Relaxed point defects in Ag2CdSiSe4 (I-42m)

Each is one defect in a periodic cell, named by the atoms that it adds and removes. Nearby atoms may have rearranged, and its site needn't be the most stable one. Unless it was free, the lattice is the bulk crystal's, which may come from another functional.

Cd in place of one Si atom (Ag12Cd7Se24Si5, charge -2), relaxed in r2SCAN+rVV10:
48
Lattice="2.9023 -8.7069 -6.0051 2.9023 8.7069 -6.0051 8.7069 -2.9023 6.0051" pbc="T T T"
Cd 5.772 -0.023 -11.898
Ag 5.796 -2.95 -9.078
Se 4.328 -1.433 -7.639
Se 7.241 1.427 -7.617
Se 7.055 -4.49 -7.387
Se 10.276 -1.349 -7.37
Se 4.482 4.521 -7.36
Si 5.782 -5.778 -6.013
Cd 5.798 -0.042 -6.001
Si 11.56 -0.037 -6.013
Si 5.813 5.789 -6.003
Cd 8.625 -2.911 -5.911
Cd 2.967 2.866 -5.867
Se 7.15 -7.064 -4.705
Se 10.29 -4.574 -4.676
Se 4.495 -4.474 -4.67
Se 12.858 -1.255 -4.584
Se 10.342 1.313 -4.643
Se 7.158 4.547 -4.644
Se 4.562 7.075 -4.589
Se 7.268 -1.423 -4.352
Se 4.416 1.43 -4.347
Ag 5.914 -8.681 -3.067
Ag 11.497 -2.886 -3.085
Ag 8.697 -5.794 -2.993
Ag 2.887 -5.717 -3.026
Ag 5.793 -2.983 -2.962
Ag 5.858 3.032 -2.973
Ag 2.819 0.03 -2.93
Ag 8.859 0.008 -2.947
Se 7.444 1.62 -1.461
Se 9.929 -7.487 -1.418
Se 4.165 -1.636 -1.412
Se 10.004 4.196 -1.368
Se 7.475 -4.189 -1.343
Se 10.066 -1.615 -1.297
Se 1.527 1.615 -1.311
Cd 5.798 -5.832 -0.104
Cd 11.576 -5.813 -0.146
Cd 5.827 -0.012 -0.102
Si 8.757 -2.907 0.029
Si 8.691 2.878 -0.028
Se 9.954 1.592 1.339
Se 10.021 -4.216 1.402
Se 7.429 -1.606 1.37
Ag 8.712 -5.795 3.007
Ag 5.832 -2.87 3.02
Ag 8.72 0.002 2.997

Cd in place of one Si atom (Ag12Cd7Se24Si5, charge -1, atomic moments summing to 0.7 μB), relaxed in r2SCAN+rVV10:
48
Lattice="2.9023 -8.7069 -6.0051 2.9023 8.7069 -6.0051 8.7069 -2.9023 6.0051" pbc="T T T"
Cd 5.775 -0.017 -11.905
Ag 5.789 -2.947 -9.065
Se 4.323 -1.459 -7.612
Se 7.272 1.444 -7.64
Se 7.05 -4.471 -7.398
Se 10.255 -1.346 -7.363
Se 4.489 4.501 -7.358
Si 5.767 -5.786 -6.018
Cd 5.828 -0.02 -6.022
Si 11.548 -0.032 -6.006
Si 5.812 5.779 -5.998
Cd 8.636 -2.918 -5.896
Cd 2.955 2.875 -5.864
Se 7.155 -7.046 -4.722
Se 10.304 -4.575 -4.665
Se 4.503 -4.467 -4.674
Se 12.851 -1.26 -4.585
Se 10.327 1.31 -4.628
Se 7.153 4.54 -4.629
Se 4.558 7.072 -4.587
Se 4.423 1.428 -4.354
Se 7.265 -1.417 -4.35
Ag 5.943 -8.686 -3.084
Ag 11.518 -2.909 -3.065
Ag 8.695 -5.794 -2.991
Ag 2.885 -5.717 -3.039
Ag 5.781 -2.968 -2.961
Ag 5.838 3.029 -2.957
Ag 2.831 0.026 -2.933
Ag 8.848 -0.005 -2.922
Se 7.444 1.63 -1.46
Se 9.915 -7.499 -1.427
Se 7.473 -4.18 -1.36
Se 4.154 -1.642 -1.411
Se 10.015 4.211 -1.384
Se 10.084 -1.628 -1.315
Se 1.53 1.614 -1.328
Cd 5.812 -5.815 -0.09
Cd 11.534 -5.844 -0.123
Cd 5.823 -0.023 -0.107
Si 8.752 -2.919 0.029
Si 8.704 2.897 -0.042
Se 9.948 1.608 1.346
Se 10.022 -4.214 1.403
Se 7.435 -1.604 1.359
Ag 8.725 -5.81 3.013
Ag 5.822 -2.849 3.021
Ag 8.713 -0.001 2.993

Si in place of one Se atom (Ag12Cd6Se23Si7, charge -2), relaxed in r2SCAN+rVV10:
48
Lattice="2.9023 -8.7069 -6.0051 2.9023 8.7069 -6.0051 8.7069 -2.9023 6.0051" pbc="T T T"
Cd 5.829 0.021 -11.769
Ag 5.834 -2.773 -9.032
Ag 8.85 0.041 -8.712
Ag 5.712 2.978 -8.553
Si 6.99 1.158 -7.753
Se 7.056 -4.531 -7.408
Se 10.451 -1.456 -7.365
Se 4.333 4.757 -7.377
Se 4.42 -1.387 -7.329
Cd 8.45 2.622 -6.326
Si 5.876 0.035 -6.151
Si 5.792 -5.827 -5.994
Cd 8.644 -2.889 -5.984
Si 11.599 -0.045 -5.972
Cd 2.98 2.87 -6.027
Si 5.808 5.82 -5.97
Se 10.285 1.297 -4.688
Se 7.133 4.49 -4.691
Se 7.108 -7.129 -4.647
Se 4.454 -4.648 -4.577
Se 10.321 -4.526 -4.609
Se 7.018 -1.328 -4.599
Se 4.537 1.245 -4.634
Se 12.971 -1.13 -4.508
Se 4.693 7.175 -4.514
Ag 11.724 -2.911 -3.058
Ag 8.71 -0.036 -3.081
Ag 5.789 2.936 -3.067
Ag 8.638 -5.761 -2.999
Ag 5.793 -3.025 -3.03
Ag 2.954 0.049 -2.955
Se 9.93 -7.446 -1.404
Se 4.215 -1.647 -1.403
Se 10.028 -1.612 -1.432
Se 1.576 1.58 -1.353
Se 7.463 1.652 -1.444
Se 7.389 -4.21 -1.31
Se 10.023 4.264 -1.293
Cd 5.824 0.022 -0.078
Cd 11.577 -5.912 0.028
Si 8.735 -2.895 -0.045
Si 8.72 2.911 0.004
Se 7.49 -1.548 1.342
Se 10.033 -4.134 1.376
Se 10.039 1.636 1.376
Ag 8.531 -5.651 2.849
Ag 5.916 -2.967 2.858
Ag 8.757 0.061 3.03

Si in place of one Ag atom (Ag11Cd6Se24Si7, charge +3), relaxed in r2SCAN+rVV10:
48
Lattice="2.9023 -8.7069 -6.0051 2.9023 8.7069 -6.0051 8.7069 -2.9023 6.0051" pbc="T T T"
Ag 5.838 -2.987 -8.985
Ag 8.765 -0.137 -9.013
Si 5.795 2.895 -9.006
Se 6.962 1.347 -7.65
Se 4.618 4.373 -7.628
Se 4.483 -1.409 -7.371
Se 10.417 -1.338 -7.313
Se 6.952 -4.507 -7.171
Si 5.628 0.009 -6.028
Cd 3.01 8.558 -5.959
Si 5.783 -5.968 -5.888
Cd 8.726 -2.925 -5.937
Se 7.088 -1.148 -4.73
Se 7.139 4.396 -4.659
Se 10.422 -4.476 -4.602
Se 10.232 1.268 -4.637
Se 4.493 1.392 -4.646
Se 4.598 6.883 -4.643
Se 7.129 -7.13 -4.499
Se 13.02 -1.187 -4.392
Se 4.408 -4.616 -4.344
Ag 5.843 -2.741 -3.057
Ag 11.546 2.86 -3.066
Ag 8.852 -5.787 -3
Ag 2.848 0.142 -3.007
Ag 8.716 5.759 -3.033
Ag 11.686 -2.934 -2.936
Ag 8.577 0.057 -2.945
Ag 5.675 3.048 -2.909
Se 7.439 -4.159 -1.512
Se 9.918 -1.644 -1.502
Se 10.08 -7.455 -1.375
Se 4.178 -1.543 -1.441
Se 7.364 1.726 -1.399
Se 10.053 4.206 -1.388
Se 1.511 1.625 -1.3
Cd 5.898 -5.757 -0.121
Cd 11.476 -0.098 -0.084
Si 8.706 -8.599 0.001
Si 3.094 -2.949 -0.047
Si 8.665 -2.887 -0.04
Cd 5.842 0.034 -0.009
Si 8.741 2.918 -0.017
Cd 11.467 -5.746 0.087
Se 10.061 1.623 1.329
Se 9.933 -4.107 1.434
Se 7.39 -1.617 1.361
Ag 8.753 0.003 2.885

Si in place of one Ag atom (Ag11Cd6Se24Si7, charge +2, atomic moments summing to 0.7 μB), relaxed in r2SCAN+rVV10:
48
Lattice="2.9023 -8.7069 -6.0051 2.9023 8.7069 -6.0051 8.7069 -2.9023 6.0051" pbc="T T T"
Ag 5.815 -2.948 -8.999
Ag 8.74 -0.052 -9.02
Se 7.029 1.274 -7.477
Se 4.57 4.432 -7.52
Se 4.504 -1.364 -7.366
Se 10.357 -1.329 -7.364
Se 7.023 -4.506 -7.277
Si 5.795 -5.887 -5.955
Si 5.719 -0.033 -5.977
Cd 2.964 8.619 -5.989
Cd 8.724 -2.927 -5.948
Se 7.111 -7.088 -4.551
Se 10.421 -4.476 -4.598
Se 7.088 -1.25 -4.631
Se 10.256 1.249 -4.627
Se 4.518 1.337 -4.622
Se 7.122 4.463 -4.649
Se 4.561 6.983 -4.625
Se 4.457 -4.543 -4.504
Se 12.965 -1.206 -4.528
Ag 11.572 2.856 -3.065
Si 2.92 -5.812 -3.001
Ag 8.818 -5.776 -3.018
Ag 11.71 -2.892 -2.96
Ag 5.795 -2.833 -2.991
Ag 2.857 0.11 -3.009
Ag 5.737 3.003 -2.965
Ag 8.613 0.04 -2.934
Se 7.43 -4.195 -1.458
Se 9.944 -1.655 -1.462
Se 10.029 -7.448 -1.395
Se 4.155 -1.56 -1.421
Se 7.375 1.695 -1.387
Se 10.04 4.189 -1.395
Se 1.544 1.637 -1.344
Cd 5.858 -5.789 -0.062
Cd 11.525 -0.094 -0.051
Si 8.685 -8.652 -0.022
Cd 11.494 -5.757 0.031
Si 3.003 -2.921 -0.023
Si 8.672 -2.904 -0.025
Cd 5.814 0.022 -0.008
Si 8.735 2.91 -0.009
Se 10.047 1.614 1.343
Se 9.952 -4.134 1.423
Se 7.396 -1.616 1.36
Ag 8.729 0.005 2.911
Ag 5.825 -2.934 2.986

Si in place of one Cd atom (Ag12Cd5Se24Si7, charge +2), relaxed in r2SCAN+rVV10:
48
Lattice="2.9023 -8.7069 -6.0051 2.9023 8.7069 -6.0051 8.7069 -2.9023 6.0051" pbc="T T T"
Ag 5.81 -2.821 -8.954
Ag 8.644 0.028 -8.981
Ag 5.831 2.82 -8.934
Se 6.923 -4.676 -7.422
Se 10.272 -1.375 -7.419
Se 4.48 4.518 -7.422
Se 4.502 -1.282 -7.335
Se 7.11 1.287 -7.27
Cd 8.587 -3.007 -6.032
Cd 2.905 2.841 -6.01
Si 5.725 -5.881 -5.894
Si 5.788 -0.021 -5.93
Cd 8.717 2.903 -5.884
Se 13.108 -1.48 -4.742
Se 4.318 7.29 -4.73
Se 7.102 -7.141 -4.605
Se 4.467 -4.551 -4.568
Se 10.328 -4.484 -4.591
Se 7.096 -1.321 -4.583
Se 10.485 1.161 -4.595
Se 6.996 4.695 -4.584
Se 4.532 1.303 -4.548
Ag 2.831 0.001 -3.056
Ag 8.701 -5.79 -2.99
Ag 5.799 -2.907 -2.982
Ag 11.684 -2.893 -3.012
Ag 8.702 0.021 -3.029
Ag 5.84 2.958 -3.007
Se 10.018 -7.486 -1.465
Se 10.005 -1.62 -1.457
Se 7.374 -4.236 -1.382
Se 4.172 -1.545 -1.431
Se 7.578 1.782 -1.442
Se 1.405 1.387 -1.284
Se 10.184 4.393 -1.283
Si 8.731 -8.786 -0.121
Si 8.718 -2.916 -0.077
Si 2.867 -2.843 -0.106
Cd 5.878 0.09 -0.105
Cd 11.583 -5.853 -0.02
Si 11.601 5.794 -0.001
Si 8.775 2.949 0.112
Se 9.985 -4.191 1.321
Se 7.445 -1.578 1.269
Se 10.064 1.626 1.429
Ag 8.729 -5.736 2.978
Ag 5.905 -2.817 2.955
Ag 8.74 -0.081 2.951

Si in place of one Cd atom (Ag12Cd5Se24Si7, charge +1, atomic moments summing to 0.6 μB), relaxed in r2SCAN+rVV10:
48
Lattice="2.9023 -8.7069 -6.0051 2.9023 8.7069 -6.0051 8.7069 -2.9023 6.0051" pbc="T T T"
Si 5.791 -0.016 -11.767
Ag 5.868 -2.796 -8.999
Ag 8.605 -0.018 -9.034
Ag 5.77 2.775 -9.008
Se 6.926 -4.668 -7.43
Se 4.505 -1.299 -7.364
Se 10.24 -1.32 -7.425
Se 4.537 4.478 -7.421
Se 7.093 1.285 -7.329
Cd 8.605 -2.997 -6.058
Si 5.792 -0.017 -5.971
Cd 2.92 2.869 -5.997
Si 5.704 -5.904 -5.935
Cd 8.721 2.904 -5.928
Se 12.922 -1.322 -4.776
Se 4.493 7.113 -4.761
Se 7.08 -7.143 -4.618
Se 4.46 -4.568 -4.591
Se 10.343 -4.465 -4.605
Se 7.097 -1.316 -4.616
Se 4.522 1.27 -4.556
Se 10.386 1.295 -4.583
Se 7.136 4.591 -4.574
Ag 8.696 -5.779 -3.048
Ag 5.791 -2.92 -3.029
Ag 11.706 -2.859 -3.022
Ag 2.807 0 -3.003
Ag 8.695 0.009 -3.028
Ag 5.824 2.948 -3.017
Se 9.968 -7.448 -1.472
Se 7.396 -4.211 -1.418
Se 4.207 -1.587 -1.433
Se 10.015 -1.607 -1.438
Se 7.563 1.77 -1.422
Se 1.372 1.369 -1.231
Se 10.213 4.403 -1.218
Si 8.634 -8.681 -0.089
Si 2.975 -2.944 -0.072
Si 8.714 -2.911 -0.077
Cd 5.866 0.076 -0.098
Cd 11.572 -5.859 -0.036
Si 8.793 2.966 0.094
Se 9.988 -4.188 1.323
Se 7.444 -1.583 1.289
Se 10.05 1.631 1.444
Ag 8.756 -5.712 3.045
Ag 5.934 -2.805 3.031
Ag 8.738 -0.08 2.991

Cd in place of one Ag atom (Ag31Cd17Se64Si16, charge +1), relaxed in r2SCAN+rVV10:
128
Lattice="11.6092 11.6092 0 -11.6092 11.6092 0 0 11.6092 12.0102" pbc="T T T"
Cd -0.005 11.607 0.003
Si -8.708 14.465 0.002
Cd -0.001 17.394 0.002
Se 1.632 4.231 1.385
Se -1.61 7.443 1.399
Se 4.209 7.424 1.375
Se -4.184 9.989 1.393
Se 1.626 9.991 1.383
Se 7.425 9.993 1.375
Se -7.412 13.222 1.4
Se -1.61 13.227 1.389
Se 4.192 13.22 1.384
Se 10 13.178 1.378
Se -4.181 15.791 1.385
Se 1.622 15.785 1.387
Se 7.425 15.791 1.398
Se -1.614 19.021 1.383
Se 4.196 19.023 1.393
Se 1.618 21.564 1.397
Cd 0.005 2.908 3.001
Ag -2.93 5.848 2.976
Ag 2.945 5.866 3.018
Ag -5.801 8.718 3.007
Ag 0.009 8.748 3.008
Ag 5.816 8.729 3.008
Ag -8.679 11.578 2.969
Ag -2.894 11.622 2.995
Ag 2.899 11.627 2.996
Ag -5.777 14.518 3.005
Ag 0.003 14.524 3.007
Ag 5.782 14.531 3
Ag -2.897 17.415 2.997
Ag 2.898 17.418 2.993
Ag -0.005 20.298 3.014
Ag -2.923 23.202 3.019
Se 1.278 7.087 4.603
Se -1.295 10.322 4.62
Se 4.506 10.319 4.611
Se -4.519 12.88 4.614
Se 1.276 12.884 4.612
Se 7.058 12.882 4.598
Se -7.076 16.126 4.601
Se -1.289 16.122 4.616
Se 4.506 16.125 4.617
Se 10.272 16.123 4.619
Se -4.52 18.689 4.606
Se 1.285 18.684 4.617
Se 7.087 18.695 4.622
Se -1.295 21.921 4.608
Se 4.508 21.92 4.622
Se 1.323 24.485 4.614
Cd -2.901 8.707 6.001
Si 0.001 11.599 6.005
Cd -8.642 14.524 6.023
Cd -2.898 14.502 5.996
Cd 2.892 14.499 5.996
Cd 8.633 14.471 6.027
Si -11.573 17.401 6
Si -5.794 17.409 6.006
Si -0.003 17.403 6.005
Si 5.797 17.404 6.002
Cd -8.702 20.314 6.011
Cd -2.915 20.295 6.011
Cd 2.896 20.295 6.003
Si -5.819 23.202 6.008
Si -0.041 23.21 6.003
Si 5.808 23.206 6
Se 1.288 10.312 7.397
Se -1.282 12.888 7.389
Se 4.518 12.894 7.392
Se -4.506 16.121 7.392
Se 1.296 16.126 7.39
Se 7.093 16.135 7.405
Se -7.089 18.689 7.391
Se -1.272 18.703 7.396
Se 4.523 18.691 7.396
Se 10.329 18.658 7.367
Se -4.509 21.934 7.392
Se 7.094 21.928 7.394
Se 1.289 21.962 7.368
Se -1.287 24.521 7.386
Se 4.528 24.487 7.402
Se 1.298 27.711 7.383
Ag -0.002 8.695 8.989
Ag -2.903 11.628 9
Ag 2.9 11.62 9.009
Ag -5.787 14.512 9.006
Ag 0.007 14.519 8.982
Ag 5.791 14.531 9.009
Ag -8.697 17.417 9.013
Ag -2.896 17.435 9.005
Ag 2.906 17.422 9.006
Ag -5.802 20.325 9.001
Ag 0.012 20.342 8.995
Ag 5.804 20.325 9
Ag -2.905 23.238 9.017
Ag 2.898 23.235 9.015
Ag 0.002 26.133 9.018
Ag -2.894 29.035 9.018
Se 1.589 13.218 10.629
Se -1.599 15.793 10.62
Se 4.152 15.785 10.642
Se -4.193 19.021 10.624
Se 1.619 19.028 10.609
Se 7.413 19.026 10.615
Se -7.43 21.595 10.62
Se -1.617 21.599 10.617
Se 4.18 21.594 10.608
Se 9.978 21.584 10.597
Se -4.209 24.835 10.621
Se 1.608 24.829 10.623
Se 7.444 24.831 10.645
Se -1.624 27.397 10.621
Se 4.195 27.388 10.615
Se 1.607 30.623 10.618
Si -2.902 14.539 12.007
Cd -0.029 17.469 11.98
Si -2.909 20.319 12.004
Si 2.902 20.314 12.005
Cd -5.801 23.199 12.004
Cd 5.788 23.208 12.006
Si -2.905 26.107 12.008
Si 2.901 26.112 12.006
Cd -5.794 29.008 12.006
Cd 5.794 29.018 12.001
Si -2.904 31.91 12.006
Si 2.908 31.9 12.002
Cd 0.025 34.744 11.972

Ag in place of one Cd atom (Ag33Cd15Se64Si16, charge -1), relaxed in r2SCAN+rVV10:
128
Lattice="11.6092 11.6092 0 -11.6092 11.6092 0 0 11.6092 12.0102" pbc="T T T"
Si -2.903 8.701 0.001
Si 2.9 8.703 -0.001
Cd -5.841 11.599 0
Cd -0.004 11.603 -0.001
Cd 5.827 11.602 0.003
Ag 11.59 11.596 0.005
Si -2.907 14.503 0
Si 2.899 14.505 0.004
Si 8.71 14.506 0.034
Cd -5.812 17.404 0.002
Cd -0.007 17.431 -0.001
Si 2.897 20.31 0.036
Se 1.639 4.194 1.385
Se -1.603 7.423 1.385
Se 4.19 7.429 1.393
Se -4.185 9.993 1.385
Se 1.617 9.992 1.391
Se 7.425 9.979 1.384
Se -7.418 13.235 1.389
Se -1.611 13.224 1.393
Se 4.193 13.223 1.39
Se 10.009 13.231 1.358
Se -4.182 15.787 1.394
Se 1.614 15.794 1.388
Se 7.407 15.82 1.393
Se -1.627 19.029 1.38
Se 4.219 19.01 1.393
Se 1.61 21.597 1.355
Ag -0.019 2.919 2.967
Ag -2.897 5.82 3.001
Ag 2.904 5.816 2.998
Ag -5.806 8.727 3.012
Ag 0 8.722 3.019
Ag 5.815 8.728 3.002
Ag -2.905 11.619 3.007
Ag 2.905 11.62 3.008
Ag 8.731 11.65 2.954
Ag -5.813 14.521 2.999
Ag 0.001 14.528 3.017
Ag 5.816 14.523 3.01
Ag -2.9 17.434 2.991
Ag 2.902 17.431 3
Ag 0.019 20.342 2.97
Ag 2.876 23.199 2.959
Se 1.288 7.087 4.622
Se -1.296 10.322 4.632
Se 4.514 10.314 4.623
Se -4.525 12.899 4.619
Se 1.282 12.892 4.627
Se 7.093 12.873 4.607
Se -7.095 16.126 4.618
Se -1.302 16.128 4.622
Se 4.512 16.125 4.623
Se 10.329 16.128 4.615
Se -4.526 18.693 4.614
Se 1.266 18.698 4.607
Se 7.09 18.702 4.624
Se -1.292 21.933 4.6
Se 4.507 21.947 4.611
Se 1.274 24.499 4.595
Si -0.001 11.605 6.022
Cd -2.898 14.499 6.02
Cd 2.904 14.506 6.022
Cd 8.702 14.507 5.985
Si -5.805 17.408 6.006
Si -0.001 17.408 6.005
Si 5.804 17.411 6.007
Cd -8.715 20.32 6.021
Cd -2.899 20.317 5.991
Cd 2.9 20.309 5.985
Cd 8.705 20.31 6.03
Si -5.805 23.215 6.006
Si -0.003 23.214 5.989
Si 5.802 23.214 6.005
Cd 2.889 26.108 5.988
Si -0.002 29.021 6.01
Se 1.291 10.331 7.415
Se -1.276 12.895 7.414
Se 4.519 12.878 7.403
Se -4.512 16.132 7.397
Se 1.283 16.129 7.401
Se 7.102 16.129 7.391
Se -7.083 18.696 7.396
Se -1.29 18.695 7.39
Se 4.519 18.701 7.39
Se 10.347 18.707 7.408
Se -4.515 21.925 7.392
Se 1.293 21.933 7.382
Se 7.1 21.953 7.402
Se -1.284 24.504 7.384
Se 4.521 24.511 7.389
Se 1.3 27.74 7.392
Ag -5.799 14.524 9.008
Ag 0.047 14.509 9.041
Ag 5.805 14.522 9.001
Ag -8.703 17.436 9.019
Ag -2.892 17.42 9.024
Ag 2.905 17.427 9.019
Ag 8.714 17.44 9.011
Ag -5.81 20.333 9.014
Ag 0.001 20.328 8.995
Ag 5.81 20.337 9
Ag -2.903 23.235 9.005
Ag 2.905 23.235 9.005
Ag -0.001 26.138 8.997
Ag 2.886 11.66 9.058
Ag 11.596 20.355 9.053
Ag 8.722 23.225 9.052
Se -1.63 15.787 10.621
Se 4.204 15.807 10.618
Se -4.188 19.033 10.619
Se 1.603 19.03 10.626
Se 7.385 19.006 10.621
Se -7.43 21.582 10.625
Se -1.621 21.598 10.618
Se 4.182 21.603 10.623
Se 9.98 21.601 10.646
Se -4.2 24.825 10.628
Se 1.606 24.832 10.622
Se 7.408 24.85 10.632
Se -1.623 27.4 10.623
Se 4.177 27.395 10.619
Se 1.622 30.631 10.63
Se 1.596 13.214 10.671
Si 2.897 14.501 11.98
Cd -0.005 17.378 12.005
Si 8.703 20.313 11.973
Cd 5.804 29.016 12.006
